Relaxed structures from a DFT study of C on As's site at the perfect screw dislocation in GaAs (F-43m)

They can include metastable forms and reference structures, such as a clean host or a free molecule. Learned potentials proposed many of the starting structures, and made any amorphous part.

The defect in the dipole's cell (As287CGa288, charge -1), relaxed in r2SCAN:
576
Lattice="21.2493 -19.6576 2.0034 20.655 19.6576 -2.0062 0 0 16.0337" pbc="T T T"
Ga 30.109 10.227 -0.976
As 27.78 9.456 -0.76
Ga 13.839 6.898 -0.673
As 13.842 9.351 -0.74
As 25.47 6.178 -0.569
Ga 16.157 10.183 -0.593
Ga 23.127 10.259 -0.568
As 16.153 12.636 -0.554
Ga 25.431 13.553 -0.593
As 18.513 6.125 -0.503
Ga 20.825 6.964 -0.487
As 20.812 9.42 -0.528
As 23.114 12.716 -0.505
Ga 18.461 13.477 -0.468
Ga 18.545 3.672 -0.359
As 18.435 15.929 -0.319
Ga 20.733 16.782 -0.292
Ga 30.272 0.338 -0.012
Ga 40.715 0.398 0.031
As 20.653 19.231 -0.027
Ga 5.783 0.484 0.113
As 25.708 -3.653 0.384
Ga 14.123 -2.953 0.382
As 5.685 2.925 0.385
Ga 35.915 3.553 0.425
Ga 28.023 -2.803 0.458
As 33.614 2.628 0.571
Ga 8.001 3.703 0.619
As 11.854 -3.882 0.692
As 8.008 6.17 0.732
As 30.406 -6.922 0.833
Ga 11.811 -6.299 0.771
Ga 31.29 6.94 0.898
As 10.333 9.416 0.982
As 31.291 9.402 0.977
As 9.46 -6.973 1.117
Ga 10.328 6.954 1.061
Ga 32.697 -6.074 1.183
Ga 28.982 3.757 1.235
As 28.956 6.197 1.186
Ga 12.66 10.204 1.206
As 32.679 -3.581 1.264
As 12.727 2.789 1.331
Ga 26.622 10.269 1.289
As 15.016 6.099 1.378
Ga 24.309 6.993 1.445
As 17.323 9.382 1.43
As 24.299 9.45 1.419
As 26.618 12.734 1.362
Ga 14.972 13.462 1.431
Ga 7.038 -2.768 1.529
Ga 15.031 3.64 1.523
As 21.995 6.154 1.524
Ga 17.334 6.926 1.478
Ga 19.637 10.219 1.478
As 19.623 12.674 1.531
Ga 21.933 13.514 1.525
As 4.738 -3.643 1.586
Ga 35.016 -2.899 1.598
As 26.674 2.898 1.559
As 10.711 -0.566 1.661
As 19.717 2.851 1.681
Ga 22.022 3.698 1.664
As 21.894 15.967 1.685
As 34.796 -0.46 1.822
Ga 12.945 0.373 1.919
Ga 26.685 0.433 1.883
As 17.51 -0.45 2.026
As 24.395 -0.393 1.967
Ga 2.275 0.437 2.007
Ga 19.807 0.404 1.973
Ga 37.143 0.366 1.983
As 6.952 -0.332 2.098
As 19.997 -16.809 2.294
Ga 22.3 -15.955 2.308
As 22.205 -3.689 2.286
Ga 17.572 -2.902 2.276
Ga 24.511 -2.834 2.323
As 22.279 -13.5 2.444
As 19.922 -6.991 2.441
Ga 22.235 -6.143 2.443
As 15.27 -3.751 2.404
As 37.142 2.806 2.38
Ga 4.528 3.732 2.407
Ga 17.602 -12.765 2.491
Ga 24.591 -12.659 2.517
As 17.611 -10.299 2.541
As 24.592 -10.202 2.546
Ga 19.926 -9.451 2.491
Ga 15.279 -6.207 2.539
As 15.287 -13.621 2.587
As 26.914 -6.901 2.605
As 29.28 -3.623 2.607
Ga 10.611 -2.914 2.612
Ga 26.906 -9.354 2.678
Ga 30.128 0.519 2.71
As 9.173 3.017 2.722
Ga 32.47 3.595 2.69
Ga 12.964 -9.483 2.757
As 12.969 -7.031 2.772
Ga 29.245 -6.083 2.785
As 32.473 6.073 2.825
Ga 30.114 10.237 3.033
Ga 9.072 0.611 3.067
As 11.52 6.118 3.136
As 33.905 -6.998 3.188
Ga 8.29 -6.104 3.186
As 30.137 2.927 3.192
Ga 11.523 3.65 3.229
Ga 13.837 6.935 3.336
Ga 27.803 6.969 3.252
As 13.823 9.4 3.269
As 27.792 9.436 3.257
As 8.314 -3.631 3.361
Ga 31.586 -2.895 3.367
As 25.477 6.177 3.439
Ga 16.148 10.199 3.415
Ga 23.124 10.25 3.439
Ga 25.428 13.544 3.407
As 18.506 6.114 3.504
Ga 20.82 6.956 3.518
As 20.809 9.412 3.479
As 16.135 12.654 3.452
As 23.113 12.707 3.5
Ga 18.447 13.489 3.541
As 36.213 -3.745 3.573
As 16.219 2.815 3.587
Ga 18.533 3.658 3.649
Ga 25.507 3.722 3.553
Ga 38.51 -2.9 3.701
Ga 3.539 -2.836 3.651
As 23.199 2.884 3.683
As 18.414 15.944 3.694
Ga 20.715 16.792 3.723
As 38.418 -0.449 3.931
As 27.984 -0.33 3.86
As 3.378 -0.396 3.995
As 20.989 -0.421 3.994
Ga 33.889 0.338 4.033
Ga 16.268 0.375 3.968
Ga 23.28 0.433 3.958
Ga 40.717 0.399 3.996
As 20.611 19.241 3.996
As 13.939 -0.48 4.069
Ga 5.646 0.44 4.079
As 23.475 -16.772 4.288
Ga 18.801 -16.008 4.325
As 18.743 -3.725 4.292
Ga 21.046 -2.871 4.262
As 31.655 -0.568 4.321
Ga 18.762 -6.18 4.439
As 25.701 -3.638 4.389
Ga 14.078 -2.926 4.389
Ga 28.005 -2.759 4.436
As 5.705 2.909 4.395
As 18.79 -13.549 4.472
As 25.758 -13.472 4.528
Ga 21.103 -12.701 4.456
As 21.101 -10.243 4.497
Ga 23.416 -9.399 4.533
As 16.453 -7.025 4.527
As 23.412 -6.941 4.473
Ga 35.961 3.621 4.451
Ga 14.134 -12.778 4.635
Ga 16.452 -9.482 4.562
Ga 25.729 -6.095 4.563
As 33.664 2.767 4.62
Ga 28.072 -12.648 4.699
As 14.143 -10.321 4.709
As 28.075 -10.197 4.706
As 11.744 -3.664 4.678
Ga 7.994 3.838 4.681
Ga 11.759 -6.151 4.772
As 7.985 6.26 4.757
Ga 30.4 -9.411 4.937
As 30.412 -6.96 4.856
Ga 31.288 6.918 4.891
As 10.336 9.423 4.997
As 31.289 9.385 4.978
As 9.451 -6.953 5.133
Ga 10.331 6.966 5.071
Ga 32.765 -6.288 5.209
As 28.977 6.116 5.217
As 32.802 -3.879 5.3
Ga 28.988 3.633 5.312
Ga 12.661 10.201 5.263
Ga 26.613 10.271 5.287
As 12.72 2.74 5.369
As 15.009 6.084 5.38
As 17.322 9.378 5.43
As 24.296 9.442 5.425
As 26.604 12.727 5.37
Ga 7.058 -2.811 5.502
Ga 15.028 3.618 5.537
As 21.992 6.153 5.529
Ga 17.328 6.92 5.483
Ga 24.306 6.984 5.451
Ga 19.637 10.218 5.482
As 19.626 12.676 5.531
Ga 14.973 13.454 5.461
Ga 21.939 13.519 5.527
As 4.745 -3.659 5.585
Ga 35.069 -2.954 5.6
As 26.657 2.91 5.576
Ga 9.036 0.558 5.675
As 19.716 2.85 5.683
Ga 22.023 3.698 5.662
As 21.907 15.976 5.683
Ga 26.8 0.471 5.848
As 35.13 -0.505 5.933
Ga 19.796 0.4 5.941
As 17.508 -0.458 5.969
As 6.828 -0.389 6.028
As 24.477 -0.38 5.985
Ga 37.368 0.37 6.021
Ga 12.852 0.333 6.132
Ga 2.257 0.437 6.052
As 19.993 -16.811 6.292
Ga 22.296 -15.962 6.308
As 22.218 -3.679 6.303
Ga 17.564 -2.908 6.267
Ga 24.527 -2.822 6.341
As 22.28 -13.506 6.449
As 15.263 -3.761 6.383
As 37.186 2.808 6.383
Ga 4.523 3.731 6.388
Ga 17.62 -12.739 6.502
Ga 24.592 -12.661 6.525
Ga 19.933 -9.438 6.503
As 19.929 -6.981 6.454
Ga 15.277 -6.216 6.532
Ga 22.242 -6.135 6.456
As 15.309 -13.575 6.608
As 17.621 -10.28 6.555
As 24.587 -10.207 6.553
As 26.902 -6.923 6.608
As 29.229 -3.642 6.596
Ga 12.959 -9.49 6.729
Ga 26.906 -9.379 6.681
As 12.959 -7.033 6.718
As 9.168 2.873 6.654
Ga 29.222 -6.096 6.784
Ga 10.609 -3.015 6.825
Ga 32.434 3.624 6.767
As 32.46 6.094 6.843
As 31.654 -0.596 6.928
Ga 30.11 10.222 7.037
As 10.696 -0.588 7.082
As 11.506 6.109 7.14
Ga 8.269 -6.113 7.205
Ga 31.57 -3.013 7.196
Ga 11.478 3.646 7.205
Ga 27.788 6.991 7.23
As 33.903 -7.004 7.291
As 30.136 2.825 7.328
Ga 13.837 6.901 7.345
As 13.839 9.356 7.282
As 27.783 9.445 7.25
As 8.271 -3.654 7.401
As 25.474 6.173 7.445
Ga 16.156 10.181 7.423
Ga 23.128 10.257 7.445
Ga 25.432 13.551 7.419
As 18.513 6.125 7.511
Ga 20.826 6.962 7.526
As 20.812 9.419 7.486
As 16.152 12.634 7.461
As 23.115 12.715 7.508
Ga 18.459 13.478 7.548
As 36.2 -3.754 7.622
As 16.244 2.821 7.6
Ga 25.494 3.717 7.589
Ga 38.498 -2.905 7.731
Ga 3.556 -2.827 7.651
As 23.184 2.885 7.688
Ga 18.546 3.671 7.654
As 18.434 15.931 7.698
Ga 20.732 16.784 7.725
Ga 33.797 0.313 7.87
Ga 23.247 0.434 7.933
As 38.422 -0.459 8.037
As 3.473 -0.382 8.006
As 20.946 -0.419 7.987
As 27.824 -0.382 7.985
Ga 16.434 0.383 7.968
As 20.645 19.233 7.995
As 14.19 -0.502 8.056
Ga 40.707 0.399 8.052
Ga 5.778 0.484 8.13
As 23.465 -16.768 8.299
Ga 18.826 -15.992 8.335
As 18.725 -3.719 8.297
Ga 21.029 -2.868 8.264
Ga 18.752 -6.175 8.447
As 25.71 -3.651 8.405
Ga 14.123 -2.954 8.397
Ga 30.048 0.519 8.419
As 5.683 2.925 8.402
Ga 35.975 3.603 8.445
As 18.804 -13.539 8.48
As 25.76 -13.47 8.539
Ga 21.113 -12.697 8.462
As 21.107 -10.241 8.505
Ga 23.42 -9.399 8.543
As 16.44 -7.015 8.537
As 23.414 -6.944 8.484
Ga 28.031 -2.803 8.508
Ga 14.128 -12.754 8.65
Ga 16.444 -9.474 8.573
Ga 25.73 -6.103 8.574
As 33.673 2.729 8.611
Ga 7.999 3.702 8.637
Ga 28.068 -12.624 8.743
As 14.124 -10.288 8.719
As 28.076 -10.175 8.732
As 11.854 -3.883 8.708
Ga 11.811 -6.3 8.787
As 8.007 6.169 8.751
As 30.401 -6.931 8.862
Ga 31.291 6.943 8.913
Ga 30.408 -9.395 8.951
As 10.334 9.413 9.004
As 31.292 9.405 8.994
As 9.461 -6.977 9.132
Ga 10.328 6.951 9.081
Ga 32.701 -6.11 9.244
As 28.947 6.235 9.222
Ga 12.661 10.199 9.239
As 12.728 2.788 9.348
Ga 28.959 3.808 9.284
Ga 26.622 10.267 9.299
As 32.66 -3.624 9.381
As 15.018 6.097 9.394
As 17.325 9.38 9.445
As 24.3 9.449 9.433
As 26.619 12.732 9.375
Ga 7.038 -2.769 9.544
Ga 15.032 3.638 9.538
As 21.996 6.153 9.538
Ga 17.335 6.924 9.493
Ga 24.311 6.991 9.458
Ga 19.639 10.217 9.492
As 19.625 12.672 9.545
Ga 14.981 13.451 9.451
Ga 21.935 13.513 9.539
As 4.738 -3.644 9.6
Ga 35.005 -2.926 9.619
As 26.664 2.905 9.589
As 10.712 -0.566 9.676
As 19.716 2.851 9.696
Ga 22.022 3.696 9.678
As 21.896 15.966 9.699
Ga 12.947 0.372 9.934
Ga 26.615 0.44 9.913
As 34.833 -0.485 9.964
As 17.51 -0.45 10.04
As 24.347 -0.396 9.998
Ga 2.269 0.438 10.026
Ga 19.807 0.404 9.985
Ga 37.169 0.367 10.049
As 6.952 -0.332 10.112
As 19.999 -16.807 10.309
Ga 22.301 -15.953 10.325
As 22.198 -3.69 10.303
Ga 17.573 -2.902 10.29
Ga 24.502 -2.836 10.34
As 15.271 -3.75 10.419
As 37.16 2.812 10.404
Ga 4.528 3.735 10.424
As 22.281 -13.498 10.461
Ga 17.621 -12.746 10.508
Ga 24.592 -12.657 10.534
Ga 19.931 -9.444 10.508
As 19.922 -6.987 10.458
Ga 22.233 -6.142 10.462
As 15.307 -13.587 10.605
As 17.618 -10.286 10.559
As 24.594 -10.198 10.564
As 26.918 -6.89 10.625
Ga 15.28 -6.206 10.555
Ga 10.611 -2.914 10.628
Ga 26.908 -9.346 10.696
As 29.281 -3.593 10.655
As 9.174 3.016 10.738
Ga 12.965 -9.481 10.773
As 12.969 -7.029 10.788
Ga 29.251 -6.065 10.809
Ga 32.482 3.624 10.753
As 32.477 6.094 10.847
Ga 30.114 10.243 11.05
Ga 9.073 0.61 11.083
Ga 30.06 0.573 11.094
As 33.91 -7.004 11.241
Ga 8.29 -6.104 11.2
Ga 11.523 3.647 11.246
As 11.522 6.115 11.153
As 30.13 3.004 11.254
Ga 27.788 6.998 11.281
As 13.83 9.389 11.29
As 27.787 9.456 11.279
As 8.314 -3.632 11.377
Ga 13.841 6.927 11.355
Ga 16.153 10.194 11.432
Ga 25.429 13.543 11.421
Ga 31.559 -2.819 11.503
As 18.507 6.113 11.52
As 25.471 6.184 11.46
Ga 20.82 6.956 11.533
As 20.81 9.412 11.494
Ga 23.125 10.25 11.454
As 16.143 12.648 11.471
As 23.114 12.706 11.515
As 36.22 -3.76 11.587
As 16.22 2.814 11.602
Ga 25.497 3.728 11.582
Ga 18.454 13.484 11.557
Ga 38.513 -2.905 11.721
Ga 3.541 -2.836 11.666
As 23.19 2.888 11.704
Ga 18.533 3.657 11.665
As 18.422 15.938 11.709
Ga 20.721 16.79 11.738
As 27.885 -0.34 11.905
As 38.422 -0.455 11.986
As 3.381 -0.396 12.01
As 20.97 -0.421 12.017
Ga 16.27 0.374 11.984
Ga 23.252 0.439 11.989
Ga 40.72 0.399 12.028
As 20.624 19.239 12.015
As 13.94 -0.48 12.086
Ga 33.824 0.336 12.142
Ga 5.648 0.441 12.094
As 23.474 -16.77 12.306
Ga 18.816 -16.004 12.345
As 18.739 -3.724 12.31
Ga 21.041 -2.871 12.28
As 25.687 -3.635 12.408
Ga 14.079 -2.925 12.405
As 5.706 2.91 12.412
As 18.797 -13.545 12.49
As 25.759 -13.468 12.545
Ga 21.108 -12.698 12.474
As 21.104 -10.24 12.515
As 16.453 -7.021 12.545
As 23.413 -6.939 12.491
Ga 18.762 -6.179 12.457
Ga 27.99 -2.768 12.496
Ga 35.975 3.626 12.469
Ga 16.455 -9.477 12.58
Ga 23.419 -9.396 12.551
Ga 25.728 -6.09 12.583
Ga 14.143 -12.768 12.656
Ga 28.073 -12.643 12.716
As 14.145 -10.313 12.727
As 28.078 -10.19 12.723
As 11.745 -3.662 12.695
As 33.679 2.778 12.658
Ga 7.994 3.838 12.696
Ga 11.759 -6.149 12.789
As 31.615 -0.524 12.754
As 7.986 6.261 12.773
As 30.415 -6.949 12.873
Ga 31.285 6.932 12.916
Ga 30.402 -9.403 12.956
As 10.339 9.423 13.011
As 31.289 9.396 12.996
As 9.451 -6.949 13.149
Ga 10.333 6.965 13.087
Ga 32.756 -6.253 13.248
As 28.966 6.154 13.246
Ga 12.664 10.199 13.277
Ga 26.608 10.281 13.31
As 32.791 -3.838 13.379
As 12.721 2.739 13.386
Ga 28.976 3.686 13.352
As 15.012 6.079 13.398
As 17.324 9.377 13.449
As 24.294 9.447 13.444
As 26.602 12.735 13.39
Ga 7.059 -2.811 13.518
As 21.989 6.156 13.548
Ga 17.33 6.918 13.501
Ga 24.302 6.99 13.472
Ga 19.64 10.217 13.499
As 19.629 12.674 13.549
Ga 14.981 13.456 13.477
Ga 21.941 13.517 13.544
As 4.746 -3.659 13.6
Ga 35.074 -2.969 13.606
As 26.653 2.918 13.6
Ga 15.03 3.614 13.554
Ga 9.038 0.558 13.69
As 19.713 2.852 13.703
Ga 22.018 3.702 13.684
As 21.909 15.974 13.7
Ga 26.762 0.475 13.906
As 17.503 -0.458 13.99
As 35.105 -0.538 13.976
As 6.829 -0.389 14.043
As 24.45 -0.378 14.012
Ga 19.788 0.402 13.965
Ga 12.853 0.332 14.15
Ga 2.266 0.437 14.069
Ga 37.337 0.37 14.064
As 19.997 -16.809 14.316
Ga 22.3 -15.959 14.329
As 22.21 -3.68 14.321
Ga 17.563 -2.907 14.286
As 15.263 -3.76 14.401
Ga 24.515 -2.822 14.361
As 37.177 2.805 14.409
Ga 4.525 3.733 14.406
As 22.285 -13.502 14.468
Ga 17.624 -12.737 14.52
Ga 24.597 -12.653 14.543
Ga 19.935 -9.437 14.52
As 19.928 -6.98 14.472
Ga 22.241 -6.135 14.474
As 15.313 -13.571 14.627
As 17.622 -10.278 14.573
As 24.597 -10.196 14.571
As 26.925 -6.896 14.622
Ga 15.277 -6.215 14.55
As 29.284 -3.573 14.598
Ga 12.961 -9.486 14.748
Ga 26.917 -9.358 14.697
As 12.959 -7.029 14.736
As 9.169 2.873 14.67
Ga 29.251 -6.04 14.795
Ga 10.609 -3.014 14.842
Ga 32.433 3.64 14.786
C 31.694 -0.633 14.927
As 32.461 6.103 14.86
As 10.696 -0.588 15.099
Ga 8.269 -6.11 15.224
Ga 31.597 -2.644 15.167
Ga 11.479 3.646 15.221
As 11.507 6.109 15.156
As 33.912 -7.008 15.3
As 30.157 2.781 15.287
Ga 27.781 7.006 15.26
As 8.271 -3.652 15.418
As 36.207 -3.756 15.636
As 16.243 2.821 15.62
Ga 25.49 3.722 15.607
Ga 38.502 -2.913 15.744
Ga 3.558 -2.828 15.667
Ga 33.472 0.136 15.729
As 23.181 2.887 15.707
As 38.436 -0.466 16.047
As 3.48 -0.383 16.022
As 20.943 -0.418 16.011
As 27.902 -0.379 15.966
Ga 16.432 0.384 15.99
Ga 23.242 0.436 15.965
As 14.189 -0.501 16.075
As 23.468 -16.768 16.318
As 18.724 -3.719 16.316
Ga 21.027 -2.867 16.285
Ga 18.82 -15.997 16.357
As 18.8 -13.543 16.498
Ga 21.11 -12.699 16.48
As 21.106 -10.243 16.522
As 23.416 -6.945 16.499
Ga 18.752 -6.176 16.465
As 25.763 -13.467 16.556
Ga 16.444 -9.474 16.591
Ga 23.42 -9.399 16.559
As 16.44 -7.016 16.555
Ga 25.733 -6.104 16.586
Ga 14.128 -12.754 16.67
As 14.124 -10.288 16.736
As 28.079 -10.17 16.746
Ga 28.07 -12.62 16.758
Ga 30.411 -9.387 16.961
